Relaxed crystal structures

Co2Ru (Fd-3m), relaxed in r2SCAN:
{"group": "Fd-3m", "origin": 2, "cell": {"a": 6.61}, "sites": [["Co", "16c", 0, 0, 0], ["Ru", "8b", 0.375, 0.375, 0.375]]}

Cr2Ru (I4/mmm), relaxed in r2SCAN:
{"group": "I4/mmm", "cell": {"a": 2.93, "c": 9.094}, "sites": [["Ru", "2a", 0, 0, 0], ["Cr", "4e", 0, 0, 0.3265]]}

Cr2Ru (I4/mmm), relaxed in PBEsol:
{"group": "I4/mmm", "cell": {"a": 2.859, "c": 8.813}, "sites": [["Ru", "2a", 0, 0, 0], ["Cr", "4e", 0, 0, 0.3201]]}

Cr2Ru (Fd-3m), relaxed in PBEsol:
{"group": "Fd-3m", "origin": 2, "cell": {"a": 6.588}, "sites": [["Cr", "16c", 0, 0, 0], ["Ru", "8b", 0.375, 0.375, 0.375]]}

Ni2Ru (C2/m), relaxed in r2SCAN:
{"group": "C2/m", "cell": {"a": 8.08, "b": 3.583, "c": 5.081, "beta": 108.68}, "sites": [["Ni", "4i", 0.0011, 0, 0.2599], ["Ni", "4i", 0.3321, 0, 0.4244], ["Ru", "4i", 0.3344, 0, 0.9239]]}

Lu2Ru (I4/mcm), relaxed in r2SCAN:
{"group": "I4/mcm", "cell": {"a": 6.588, "c": 6.183}, "sites": [["Lu", "8h", 0.1813, 0.6813, 0], ["Ru", "4a", 0, 0, 0.25]]}

Sm2Ru (Pnma), relaxed in r2SCAN:
{"group": "Pnma", "cell": {"a": 7.198, "b": 4.919, "c": 8.474}, "sites": [["Sm", "4c", 0.023, 0.25, 0.1635], ["Sm", "4c", 0.1365, 0.25, 0.5908], ["Ru", "4c", 0.2474, 0.25, 0.9163]]}
